Relaxed crystal structures

Dy2MgTiO6 (P21/c), relaxed in r2SCAN+rVV10:
{"group": "P2_1/n", "cell": {"a": 5.265, "b": 5.57, "c": 7.59, "beta": 89.68}, "sites": [["Dy", "4e", 0.9819, 0.0674, 0.2484], ["Mg", "2c", 0, 0.5, 0], ["Ti", "2b", 0.5, 0, 0], ["O", "4e", 0.1121, 0.4595, 0.2561], ["O", "4e", 0.6856, 0.2962, 0.0604], ["O", "4e", 0.6999, 0.3112, 0.445]]}

NaDy2NbO6 (P21/c), relaxed in r2SCAN+rVV10:
{"group": "P2_1/n", "cell": {"a": 5.406, "b": 5.757, "c": 7.986, "beta": 87.74}, "sites": [["Dy", "4e", 0.9728, 0.0675, 0.2387], ["Na", "2c", 0, 0.5, 0], ["Nb", "2b", 0.5, 0, 0], ["O", "4e", 0.1465, 0.4235, 0.2743], ["O", "4e", 0.6661, 0.2818, 0.0916], ["O", "4e", 0.7031, 0.3245, 0.4441]]}

Dy2ScAlO6 (P21/c), relaxed in r2SCAN+rVV10:
{"group": "P2_1/n", "cell": {"a": 5.27, "b": 5.531, "c": 7.599, "beta": 90.27}, "sites": [["Dy", "4e", 0.9828, 0.0627, 0.2498], ["Sc", "2c", 0, 0.5, 0], ["Al", "2b", 0.5, 0, 0], ["O", "4e", 0.108, 0.462, 0.2617], ["O", "4e", 0.6845, 0.2918, 0.0583], ["O", "4e", 0.7077, 0.3118, 0.4457]]}

NaDy2TaO6 (R3), relaxed in r2SCAN+rVV10:
{"group": "R3", "cell": {"a": 5.679, "c": 14.147}, "sites": [["Dy", "3a", 0, 0, 0.141], ["Ta", "3a", 0, 0, 0.3594], ["Na", "3a", 0, 0, 0.628], ["Dy", "3a", 0, 0, 0.8618], ["O", "9b", 0.2892, 0.0463, 0.2657], ["O", "9b", 0.2785, 0.316, 0.43]]}

LiDy2TaO6 (P21/c), relaxed in r2SCAN+rVV10:
{"group": "P2_1/n", "cell": {"a": 5.311, "b": 5.647, "c": 7.734, "beta": 88.07}, "sites": [["Dy", "4e", 0.9747, 0.0708, 0.2446], ["Li", "2c", 0, 0.5, 0], ["Ta", "2b", 0.5, 0, 0], ["O", "4e", 0.1289, 0.4473, 0.2602], ["O", "4e", 0.679, 0.2921, 0.0718], ["O", "4e", 0.6987, 0.3148, 0.4432]]}

LiDy4Al2TaO12 (P-1), relaxed in r2SCAN+rVV10:
{"group": "P-1", "cell": {"a": 5.215, "b": 5.519, "c": 7.522, "alpha": 90.15, "beta": 89.21, "gamma": 90.72}, "sites": [["Ta", "1d", 0.5, 0, 0], ["Li", "1c", 0, 0.5, 0], ["Al", "1f", 0.5, 0, 0.5], ["Al", "1g", 0, 0.5, 0.5], ["Dy", "2i", 0.9838, 0.0811, 0.2537], ["Dy", "2i", 0.5173, 0.5571, 0.2578], ["O", "2i", 0.1064, 0.4679, 0.2693], ["O", "2i", 0.3987, 0.9665, 0.2574], ["O", "2i", 0.6817, 0.3014, 0.0564], ["O", "2i", 0.8074, 0.8189, 0.0509], ["O", "2i", 0.6979, 0.2932, 0.4477], ["O", "2i", 0.7928, 0.8048, 0.4455]]}

LiDy4MgHfTaO12 (P-1), relaxed in r2SCAN+rVV10:
{"group": "P-1", "cell": {"a": 5.337, "b": 5.658, "c": 7.801, "alpha": 89.23, "beta": 88.45, "gamma": 90.48}, "sites": [["Ta", "1d", 0.5, 0, 0], ["Li", "1c", 0, 0.5, 0], ["Mg", "1f", 0.5, 0, 0.5], ["Hf", "1g", 0, 0.5, 0.5], ["Dy", "2i", 0.9784, 0.0749, 0.2391], ["Dy", "2i", 0.5268, 0.5617, 0.2469], ["O", "2i", 0.1353, 0.4459, 0.2545], ["O", "2i", 0.377, 0.9486, 0.2421], ["O", "2i", 0.6793, 0.293, 0.0635], ["O", "2i", 0.8016, 0.8191, 0.0535], ["O", "2i", 0.6931, 0.3017, 0.432], ["O", "2i", 0.8068, 0.8015, 0.4227]]}

Dy4Mg2HfZrO12 (P-1), relaxed in r2SCAN+rVV10:
{"group": "P-1", "cell": {"a": 5.377, "b": 5.67, "c": 7.86, "alpha": 90.06, "beta": 88.99, "gamma": 89.96}, "sites": [["Zr", "1d", 0.5, 0, 0], ["Mg", "1c", 0, 0.5, 0], ["Mg", "1f", 0.5, 0, 0.5], ["Hf", "1g", 0, 0.5, 0.5], ["Dy", "2i", 0.978, 0.0642, 0.248], ["Dy", "2i", 0.522, 0.5641, 0.2538], ["O", "2i", 0.1289, 0.4461, 0.252], ["O", "2i", 0.371, 0.9459, 0.2499], ["O", "2i", 0.6929, 0.3039, 0.0706], ["O", "2i", 0.8105, 0.8058, 0.064], ["O", "2i", 0.6913, 0.3064, 0.4372], ["O", "2i", 0.8083, 0.8024, 0.4308]]}

Dy4MgAl2ZrO12 (P-1), relaxed in r2SCAN+rVV10:
{"group": "P-1", "cell": {"a": 5.251, "b": 5.514, "c": 7.648, "alpha": 90.55, "beta": 89.68, "gamma": 90.16}, "sites": [["Zr", "1d", 0.5, 0, 0], ["Al", "1c", 0, 0.5, 0], ["Mg", "1f", 0.5, 0, 0.5], ["Al", "1g", 0, 0.5, 0.5], ["Dy", "2i", 0.9844, 0.0673, 0.268], ["Dy", "2i", 0.5202, 0.5596, 0.2677], ["O", "2i", 0.1088, 0.4641, 0.2461], ["O", "2i", 0.3906, 0.9602, 0.2535], ["O", "2i", 0.7099, 0.3109, 0.0631], ["O", "2i", 0.816, 0.7902, 0.0619], ["O", "2i", 0.7097, 0.3126, 0.4508], ["O", "2i", 0.8154, 0.7901, 0.4519]]}

Dy4Mg2ZrGeO12 (P-1), relaxed in r2SCAN:
{"group": "P-1", "cell": {"a": 5.312, "b": 5.616, "c": 7.752, "alpha": 90.88, "beta": 89.48, "gamma": 90.06}, "sites": [["Zr", "1d", 0.5, 0, 0], ["Mg", "1c", 0, 0.5, 0], ["Mg", "1f", 0.5, 0, 0.5], ["Ge", "1g", 0, 0.5, 0.5], ["Dy", "2i", 0.9829, 0.068, 0.2581], ["Dy", "2i", 0.5244, 0.564, 0.2613], ["O", "2i", 0.1183, 0.4561, 0.2682], ["O", "2i", 0.3828, 0.9529, 0.2545], ["O", "2i", 0.6929, 0.3075, 0.0707], ["O", "2i", 0.8146, 0.8066, 0.0625], ["O", "2i", 0.7103, 0.3132, 0.4455], ["O", "2i", 0.8173, 0.7886, 0.4411]]}

Dy4Mg2ZrSiO12 (P-1), relaxed in r2SCAN:
{"group": "P-1", "cell": {"a": 5.269, "b": 5.567, "c": 7.718, "alpha": 90.95, "beta": 89.51, "gamma": 90.1}, "sites": [["Zr", "1d", 0.5, 0, 0], ["Mg", "1c", 0, 0.5, 0], ["Mg", "1f", 0.5, 0, 0.5], ["Si", "1g", 0, 0.5, 0.5], ["Dy", "2i", 0.9831, 0.0684, 0.2612], ["Dy", "2i", 0.5231, 0.5617, 0.2653], ["O", "2i", 0.1102, 0.4611, 0.2791], ["O", "2i", 0.3875, 0.9562, 0.2564], ["O", "2i", 0.6935, 0.3086, 0.0715], ["O", "2i", 0.8165, 0.8062, 0.0611], ["O", "2i", 0.7224, 0.3182, 0.4501], ["O", "2i", 0.821, 0.7785, 0.4446]]}

Dy4MgScAlZrO12 (P-1), relaxed in r2SCAN+rVV10:
{"group": "P-1", "cell": {"a": 5.321, "b": 5.615, "c": 7.728, "alpha": 90.26, "beta": 89.49, "gamma": 90.22}, "sites": [["Zr", "1d", 0.5, 0, 0], ["Mg", "1c", 0, 0.5, 0], ["Al", "1f", 0.5, 0, 0.5], ["Sc", "1g", 0, 0.5, 0.5], ["Dy", "2i", 0.9803, 0.0691, 0.2557], ["Dy", "2i", 0.5179, 0.5603, 0.2572], ["O", "2i", 0.1219, 0.4523, 0.2502], ["O", "2i", 0.3854, 0.9564, 0.2621], ["O", "2i", 0.6896, 0.307, 0.0662], ["O", "2i", 0.8133, 0.8095, 0.0655], ["O", "2i", 0.6841, 0.2896, 0.4422], ["O", "2i", 0.7898, 0.8136, 0.4437]]}

Dy4Mg2ZrGeO12 (P-1), relaxed in r2SCAN+rVV10:
{"group": "P-1", "cell": {"a": 5.298, "b": 5.606, "c": 7.716, "alpha": 90.82, "beta": 89.48, "gamma": 90.07}, "sites": [["Zr", "1d", 0.5, 0, 0], ["Mg", "1c", 0, 0.5, 0], ["Mg", "1f", 0.5, 0, 0.5], ["Ge", "1g", 0, 0.5, 0.5], ["Dy", "2i", 0.983, 0.0685, 0.258], ["Dy", "2i", 0.5238, 0.5644, 0.2609], ["O", "2i", 0.1172, 0.4572, 0.2673], ["O", "2i", 0.3832, 0.9537, 0.255], ["O", "2i", 0.6921, 0.3084, 0.0695], ["O", "2i", 0.8157, 0.807, 0.062], ["O", "2i", 0.7095, 0.3132, 0.4458], ["O", "2i", 0.8175, 0.7889, 0.4418]]}
